Relaxed structures from a DFT study of Fe on Ga's site at the As core of the 30° Shockley partial in GaAs (F-43m)

They can include metastable forms and reference structures, such as a clean host or a free molecule. Learned potentials proposed many of the starting structures, and made any amorphous part.

The defect in the dipole's cell (As288FeGa287, net moment 3 μB), relaxed in r2SCAN:
576
Lattice="21.4436 -19.6645 0.9696 20.3312 19.6645 -0.8532 0 0 16.0337" pbc="T T T"
As 12.495 9.408 -0.358
Ga 28.723 10.226 -0.291
As 17.196 6.133 -0.183
As 24.152 6.121 -0.153
Ga 19.516 6.939 -0.151
Ga 26.458 6.936 -0.207
As 19.488 9.392 -0.164
As 26.427 9.388 -0.212
Ga 14.83 10.215 -0.231
Ga 21.803 10.202 -0.159
As 14.855 12.676 -0.204
Ga 24.11 13.468 -0.155
As 21.913 2.85 -0.072
Ga 17.259 3.682 -0.118
Ga 24.218 3.669 -0.098
As 21.802 12.655 -0.124
Ga 17.187 13.487 -0.131
As 24.13 15.916 -0.079
Ga 15.202 0.417 0.049
Ga 22.023 0.398 0.045
As 17.251 15.943 -0.045
Ga 19.582 16.775 -0.019
As 12.954 -0.448 0.125
Ga 26.861 -2.859 0.238
Ga 12.977 -2.907 0.275
As 29.295 -6.939 0.405
As 31.643 -3.585 0.396
Ga 10.723 -6.287 0.466
Ga 31.623 -6.067 0.497
As 10.744 -3.875 0.465
As 8.39 -7.004 0.588
Ga 6.091 -2.923 0.675
Ga 34 -2.807 0.863
As 6.208 -0.49 0.899
Ga 3.965 0.41 1.001
As 41.224 -0.426 1.107
Ga 38.935 0.413 1.165
As 4.243 2.86 1.224
As 34.164 -0.365 1.282
Ga 6.615 3.622 1.329
As 6.654 6.105 1.398
Ga 34.49 3.749 1.507
As 34.527 6.191 1.535
Ga 8.988 6.925 1.567
Ga 11.33 10.255 1.62
As 9.501 -0.552 1.684
As 11.425 2.818 1.697
As 32.191 2.995 1.675
As 13.691 6.134 1.724
Ga 29.909 6.998 1.67
As 29.891 9.438 1.69
Ga 13.739 3.677 1.8
Ga 27.68 3.678 1.85
As 27.622 6.135 1.789
Ga 16.019 6.947 1.807
As 16.002 9.403 1.786
As 22.962 9.388 1.841
Ga 18.326 10.213 1.838
Ga 25.271 10.202 1.801
As 25.264 12.653 1.831
As 18.432 2.857 1.91
As 25.382 2.855 1.91
Ga 20.745 3.67 1.92
As 20.68 6.122 1.862
Ga 22.993 6.935 1.852
As 18.339 12.669 1.875
Ga 20.658 13.485 1.892
As 23.218 -0.421 2.047
As 30.043 -0.408 1.954
Ga 11.716 0.391 2.049
Ga 25.519 0.401 2.009
As 20.708 15.941 1.977
Ga 23.023 16.773 1.956
As 16.27 -0.413 2.108
Ga 18.57 0.409 2.067
As 18.735 -16.789 2.213
Ga 21.049 -15.961 2.183
As 21.042 -3.686 2.189
Ga 16.402 -2.866 2.211
Ga 23.355 -2.873 2.192
As 21.111 -13.505 2.257
Ga 16.5 -12.668 2.313
Ga 23.433 -12.691 2.272
As 16.502 -10.218 2.333
As 23.453 -10.232 2.295
Ga 18.812 -9.405 2.292
Ga 25.778 -9.42 2.34
As 18.788 -6.953 2.272
As 25.769 -6.961 2.31
Ga 14.152 -6.151 2.345
Ga 21.101 -6.139 2.258
As 14.109 -3.698 2.295
As 28.052 -3.68 2.286
Ga 30.373 -2.821 2.322
Ga 28.094 -6.137 2.381
Ga 9.526 -2.943 2.377
Ga 32.17 0.655 2.378
As 30.452 -10.261 2.489
Ga 11.875 -9.434 2.462
As 11.858 -6.991 2.487
As 32.794 -6.933 2.538
Ga 7.233 -6.191 2.607
As 7.239 -3.748 2.652
Fe 7.533 0.426 2.749
Ga 35.136 -6.149 2.758
As 35.191 -3.691 2.845
Ga 37.547 -2.889 2.939
As 2.835 -0.428 2.988
Ga 0.552 0.42 3.041
As 37.791 -0.436 3.151
Ga 35.508 0.367 3.248
As 7.843 2.777 3.351
As 35.618 2.857 3.461
Ga 10.172 3.608 3.63
As 10.179 6.089 3.603
Ga 33.38 6.992 3.559
Ga 31.085 3.848 3.69
As 31.051 6.263 3.678
Ga 12.502 6.942 3.704
As 12.5 9.415 3.653
Ga 28.736 10.228 3.714
As 14.925 2.858 3.847
As 28.842 2.861 3.841
As 17.191 6.127 3.827
Ga 26.465 6.948 3.798
As 19.491 9.394 3.844
As 26.432 9.4 3.794
Ga 14.831 10.225 3.778
Ga 21.808 10.21 3.849
As 14.848 12.687 3.808
As 21.917 2.853 3.934
Ga 17.252 3.672 3.895
Ga 24.22 3.67 3.908
As 24.16 6.124 3.853
Ga 19.513 6.938 3.858
As 21.817 12.668 3.883
Ga 17.18 13.49 3.882
Ga 24.13 13.49 3.851
As 24.182 15.951 3.928
Ga 22.059 0.401 4.042
Ga 28.913 0.38 3.979
As 17.234 15.946 3.976
Ga 19.562 16.776 3.995
As 19.764 -0.418 4.061
As 26.627 -0.423 4.057
Ga 15.04 0.412 4.076
As 22.192 -16.785 4.182
Ga 17.581 -15.964 4.234
Ga 24.527 -15.966 4.197
As 17.574 -3.688 4.211
As 24.531 -3.694 4.22
Ga 19.876 -2.869 4.183
As 12.711 -0.429 4.172
As 17.642 -13.504 4.3
As 24.592 -13.507 4.278
Ga 19.953 -12.685 4.268
Ga 26.926 -12.694 4.343
As 19.967 -10.228 4.293
Ga 15.349 -9.409 4.348
Ga 22.284 -9.413 4.294
As 15.325 -6.961 4.334
As 22.266 -6.958 4.272
Ga 17.629 -6.14 4.277
Ga 24.588 -6.148 4.298
Ga 12.927 -2.876 4.286
Ga 26.849 -2.868 4.254
As 13.049 -10.236 4.433
As 26.955 -10.229 4.358
As 29.299 -6.934 4.412
As 31.66 -3.583 4.401
Ga 29.288 -9.408 4.465
Ga 10.664 -6.122 4.471
Ga 31.63 -6.066 4.503
As 10.617 -3.639 4.466
As 8.382 -6.987 4.594
Ga 6.159 -2.858 4.695
As 6.401 -0.383 4.777
Ga 34.041 -2.844 4.856
Ga 32.256 0.65 4.861
Ga 4.083 0.413 4.966
As 41.154 -0.424 5.134
Ga 38.866 0.415 5.207
As 4.261 2.875 5.221
As 34.379 -0.43 5.278
Ga 6.615 3.693 5.284
As 6.652 6.151 5.386
Ga 34.512 3.753 5.485
As 34.536 6.194 5.542
As 32.229 2.975 5.638
Ga 8.994 6.936 5.566
Ga 11.331 10.261 5.629
As 11.394 2.798 5.722
As 13.682 6.119 5.738
Ga 29.904 7.006 5.708
As 29.889 9.445 5.708
Ga 13.727 3.656 5.821
Ga 27.671 3.682 5.828
As 27.618 6.139 5.797
Ga 16.012 6.939 5.816
As 16 9.397 5.792
As 22.961 9.388 5.849
Ga 18.326 10.209 5.846
Ga 25.27 10.2 5.81
As 25.257 12.651 5.844
As 30.243 -0.351 5.948
As 18.438 2.857 5.916
As 25.376 2.854 5.919
Ga 20.749 3.67 5.927
As 20.683 6.123 5.868
Ga 22.995 6.935 5.857
As 18.343 12.665 5.879
Ga 20.662 13.487 5.895
Ga 23.03 16.782 5.949
As 16.293 -0.419 6.05
Ga 18.587 0.408 6.037
Ga 25.482 0.4 6.047
As 20.715 15.943 5.975
As 23.192 -0.424 6.074
As 18.718 -16.786 6.225
Ga 21.036 -15.956 6.193
As 21.039 -3.688 6.203
Ga 16.404 -2.87 6.202
Ga 23.35 -2.875 6.204
As 21.105 -13.5 6.266
Ga 16.506 -12.665 6.319
Ga 23.427 -12.681 6.278
As 16.504 -10.216 6.345
As 23.453 -10.224 6.302
Ga 18.813 -9.405 6.303
Ga 25.78 -9.411 6.349
As 18.787 -6.952 6.285
As 25.777 -6.951 6.318
Ga 14.158 -6.157 6.337
Ga 21.1 -6.141 6.27
As 14.111 -3.705 6.269
As 28.076 -3.66 6.29
Ga 30.402 -2.784 6.321
Ga 11.615 0.391 6.251
Ga 11.875 -9.436 6.434
As 11.859 -6.993 6.421
Ga 28.106 -6.122 6.388
As 30.454 -10.253 6.497
As 32.791 -6.929 6.549
Ga 7.222 -6.195 6.617
Ga 9.521 -2.993 6.6
As 7.218 -3.748 6.69
Ga 35.131 -6.145 6.779
As 35.176 -3.686 6.881
As 2.856 -0.416 6.933
Ga 7.321 0.44 6.931
Ga 37.526 -2.876 6.96
Ga 0.574 0.423 7.004
As 9.501 -0.602 7.234
As 37.706 -0.417 7.207
Ga 35.411 0.446 7.338
As 7.76 2.852 7.314
As 35.601 2.904 7.483
Ga 10.15 3.605 7.639
As 10.158 6.085 7.613
Ga 33.373 6.996 7.565
Ga 31.087 3.728 7.675
As 31.071 6.181 7.675
Ga 12.491 6.937 7.712
As 12.496 9.41 7.66
Ga 28.721 10.23 7.721
As 28.814 2.885 7.839
As 17.198 6.134 7.835
Ga 26.458 6.936 7.809
As 26.426 9.389 7.803
Ga 14.831 10.217 7.785
As 14.856 12.677 7.813
Ga 29 0.44 7.913
As 21.913 2.85 7.945
As 14.951 2.855 7.854
Ga 17.263 3.683 7.9
Ga 24.218 3.669 7.918
As 24.152 6.122 7.864
Ga 19.518 6.941 7.866
As 19.49 9.395 7.853
Ga 21.806 10.207 7.858
As 21.806 12.662 7.893
Ga 17.187 13.488 7.886
Ga 24.115 13.479 7.863
As 24.137 15.933 7.938
As 26.7 -0.411 8.034
As 17.251 15.944 7.973
Ga 19.58 16.778 7.998
As 12.961 -0.454 8.139
As 19.722 -0.417 8.077
Ga 15.209 0.415 8.061
Ga 22.024 0.397 8.06
As 22.195 -16.782 8.18
Ga 17.581 -15.957 8.25
Ga 24.527 -15.953 8.191
As 17.558 -3.685 8.22
As 24.541 -3.686 8.227
Ga 19.864 -2.868 8.192
As 17.64 -13.5 8.312
As 24.591 -13.498 8.28
Ga 19.952 -12.682 8.279
As 19.97 -10.226 8.303
Ga 22.287 -9.411 8.304
As 15.311 -6.958 8.343
As 22.273 -6.956 8.281
Ga 17.618 -6.139 8.286
Ga 24.593 -6.142 8.305
Ga 12.983 -2.914 8.29
Ga 26.861 -2.859 8.255
Ga 26.925 -12.691 8.352
As 13.028 -10.219 8.438
As 26.954 -10.227 8.368
Ga 15.338 -9.41 8.357
As 29.296 -6.934 8.422
As 31.644 -3.583 8.414
Ga 29.287 -9.408 8.474
Ga 10.727 -6.299 8.472
Ga 31.625 -6.065 8.515
As 10.752 -3.889 8.47
As 8.388 -6.997 8.597
Ga 6.098 -2.894 8.722
Ga 34.001 -2.805 8.88
As 6.135 -0.422 8.879
Ga 3.898 0.443 8.996
As 41.217 -0.423 9.126
Ga 38.931 0.414 9.184
As 4.22 2.885 9.234
As 34.167 -0.364 9.302
Ga 6.583 3.686 9.305
As 6.639 6.144 9.402
Ga 34.491 3.75 9.524
As 34.527 6.193 9.553
Ga 8.985 6.931 9.581
Ga 11.33 10.256 9.638
As 11.429 2.812 9.704
As 32.191 2.996 9.693
As 13.691 6.133 9.741
Ga 29.908 6.996 9.684
As 29.891 9.436 9.7
As 9.576 -0.616 9.764
Ga 13.745 3.676 9.817
As 27.622 6.134 9.804
Ga 16.019 6.946 9.824
As 16.002 9.403 9.803
Ga 25.271 10.201 9.817
As 25.263 12.652 9.846
As 18.435 2.857 9.928
As 25.382 2.854 9.926
Ga 20.746 3.67 9.937
Ga 27.679 3.677 9.866
As 20.681 6.122 9.879
Ga 22.993 6.935 9.869
As 22.962 9.388 9.858
Ga 18.327 10.213 9.855
As 18.34 12.669 9.892
Ga 20.659 13.486 9.909
As 30.044 -0.408 9.972
Ga 25.518 0.401 10.026
As 20.709 15.942 9.993
Ga 23.024 16.773 9.972
As 16.277 -0.415 10.12
As 23.217 -0.423 10.064
Ga 11.763 0.396 10.075
Ga 18.575 0.408 10.081
As 18.732 -16.787 10.23
Ga 21.044 -15.957 10.199
As 21.041 -3.687 10.206
Ga 16.407 -2.868 10.226
Ga 23.354 -2.874 10.21
As 21.108 -13.502 10.275
Ga 16.5 -12.668 10.331
Ga 23.429 -12.685 10.289
As 23.452 -10.228 10.313
Ga 18.812 -9.406 10.31
As 18.788 -6.953 10.289
As 25.769 -6.958 10.329
Ga 21.101 -6.141 10.276
As 14.115 -3.704 10.309
As 28.052 -3.678 10.303
Ga 30.374 -2.821 10.34
As 16.502 -10.218 10.351
Ga 25.777 -9.415 10.36
Ga 14.156 -6.157 10.359
Ga 28.094 -6.135 10.399
Ga 9.554 -3.006 10.403
Ga 32.172 0.655 10.397
As 30.451 -10.256 10.507
Ga 11.877 -9.441 10.475
As 11.862 -7 10.496
As 32.794 -6.932 10.555
Ga 7.234 -6.199 10.62
As 7.249 -3.755 10.67
Ga 35.136 -6.148 10.776
Ga 7.493 0.415 10.765
As 35.191 -3.691 10.862
Ga 37.547 -2.888 10.956
As 2.827 -0.427 11.003
Ga 0.547 0.421 11.061
As 37.795 -0.436 11.173
Ga 35.511 0.369 11.269
As 7.8 2.824 11.296
As 35.619 2.858 11.48
Ga 10.175 3.587 11.634
As 10.166 6.073 11.617
Ga 33.379 6.994 11.578
Ga 31.084 3.849 11.706
As 31.05 6.264 11.694
Ga 12.494 6.933 11.72
As 12.495 9.407 11.669
Ga 28.737 10.219 11.726
As 17.191 6.126 11.844
Ga 26.465 6.946 11.814
As 26.432 9.396 11.81
Ga 14.827 10.221 11.795
As 14.847 12.684 11.825
As 14.928 2.855 11.863
As 28.841 2.862 11.858
Ga 17.254 3.672 11.912
Ga 24.22 3.669 11.925
As 24.159 6.122 11.87
Ga 19.512 6.938 11.875
As 19.49 9.393 11.861
Ga 21.807 10.208 11.866
As 21.816 12.665 11.9
Ga 17.179 13.489 11.899
Ga 24.13 13.483 11.869
As 24.181 15.94 11.941
Ga 28.913 0.381 11.996
As 21.918 2.851 11.951
As 17.235 15.945 11.993
Ga 19.563 16.775 12.012
As 19.763 -0.419 12.078
As 26.627 -0.423 12.074
Ga 15.06 0.41 12.093
Ga 22.058 0.4 12.059
As 22.186 -16.783 12.198
Ga 24.517 -15.955 12.215
As 17.574 -3.689 12.229
As 24.531 -3.695 12.239
Ga 19.876 -2.87 12.2
As 12.741 -0.437 12.189
Ga 17.581 -15.963 12.252
As 17.642 -13.504 12.319
As 24.588 -13.5 12.297
Ga 19.953 -12.685 12.288
As 19.967 -10.228 12.313
Ga 22.284 -9.414 12.314
As 22.266 -6.959 12.291
Ga 17.629 -6.141 12.294
Ga 24.588 -6.149 12.318
Ga 12.94 -2.886 12.302
Ga 26.848 -2.867 12.272
Ga 26.921 -12.69 12.367
As 26.954 -10.227 12.378
Ga 15.348 -9.41 12.366
As 15.325 -6.961 12.352
As 29.299 -6.934 12.43
As 31.66 -3.583 12.419
As 13.047 -10.235 12.451
Ga 29.287 -9.408 12.484
Ga 10.673 -6.148 12.487
Ga 31.63 -6.066 12.52
As 10.64 -3.674 12.487
As 8.386 -7 12.605
Ga 6.167 -2.905 12.723
As 6.405 -0.444 12.829
Ga 34.04 -2.845 12.873
Ga 32.256 0.651 12.878
Ga 4.09 0.411 12.964
As 41.166 -0.426 13.161
Ga 38.873 0.415 13.232
As 4.254 2.867 13.232
As 34.379 -0.431 13.296
Ga 6.606 3.664 13.306
As 6.653 6.128 13.399
Ga 34.511 3.755 13.503
As 34.535 6.196 13.561
Ga 8.991 6.927 13.585
Ga 11.329 10.256 13.646
As 11.389 2.79 13.734
As 32.228 2.977 13.655
Ga 29.903 7.007 13.725
As 29.889 9.444 13.726
Ga 13.724 3.653 13.833
Ga 27.67 3.683 13.845
As 13.679 6.116 13.754
As 27.617 6.139 13.814
Ga 16.01 6.937 13.832
As 15.998 9.396 13.809
Ga 25.269 10.194 13.826
As 18.438 2.857 13.933
As 25.375 2.854 13.936
Ga 20.749 3.669 13.944
As 20.682 6.121 13.885
Ga 22.994 6.932 13.873
As 22.96 9.384 13.865
Ga 18.325 10.207 13.862
As 25.257 12.642 13.861
As 18.342 12.664 13.896
Ga 20.662 13.484 13.912
As 30.243 -0.351 13.965
As 20.717 15.941 13.991
Ga 23.035 16.774 13.964
As 16.297 -0.419 14.074
As 23.191 -0.424 14.092
Ga 18.589 0.407 14.056
Ga 25.481 0.4 14.064
As 18.721 -16.787 14.244
Ga 21.039 -15.959 14.214
As 21.038 -3.688 14.221
Ga 16.406 -2.871 14.221
Ga 23.35 -2.875 14.222
Ga 11.629 0.382 14.249
As 21.107 -13.503 14.287
Ga 16.505 -12.665 14.337
Ga 23.429 -12.684 14.302
As 23.454 -10.227 14.323
Ga 18.812 -9.404 14.321
As 18.786 -6.952 14.304
As 25.778 -6.955 14.338
Ga 21.099 -6.141 14.288
As 14.114 -3.706 14.293
As 28.075 -3.66 14.307
Ga 30.401 -2.784 14.338
As 16.503 -10.215 14.364
Ga 25.783 -9.417 14.373
As 11.86 -6.994 14.449
Ga 14.158 -6.157 14.357
Ga 28.105 -6.123 14.406
As 30.453 -10.261 14.513
Ga 11.874 -9.437 14.456
As 32.79 -6.932 14.566
Ga 7.23 -6.225 14.634
Ga 9.529 -3.015 14.603
As 7.233 -3.792 14.703
Ga 35.13 -6.147 14.796
As 35.175 -3.688 14.898
Ga 37.526 -2.878 14.977
As 2.899 -0.428 14.955
Ga 0.601 0.416 15.031
Ga 7.358 0.403 14.967
As 9.536 -0.627 15.188
As 37.706 -0.418 15.225
As 7.764 2.827 15.332
Ga 35.41 0.447 15.356
As 35.602 2.904 15.5
As 10.157 6.077 15.629
Ga 33.372 6.997 15.584
Ga 10.152 3.594 15.661
Ga 31.086 3.729 15.693
As 31.07 6.182 15.693
Ga 12.488 6.933 15.729
Ga 28.999 0.44 15.93
As 14.946 2.856 15.871
As 28.814 2.885 15.856
As 19.721 -0.416 16.097
As 26.699 -0.411 16.05
As 22.204 -16.788 16.2
Ga 24.539 -15.971 16.22
As 17.557 -3.684 16.241
As 24.541 -3.687 16.244
Ga 19.863 -2.867 16.21
Ga 17.582 -15.958 16.268
As 17.641 -13.501 16.33
As 24.597 -13.513 16.301
Ga 19.952 -12.683 16.298
As 19.97 -10.227 16.321
Ga 22.287 -9.412 16.323
As 22.272 -6.956 16.298
Ga 17.617 -6.138 16.305
Ga 24.593 -6.143 16.323
Ga 26.936 -12.72 16.377
As 26.959 -10.248 16.389
Ga 15.337 -9.408 16.376
As 15.31 -6.956 16.364
As 13.027 -10.217 16.46
Ga 29.287 -9.414 16.491
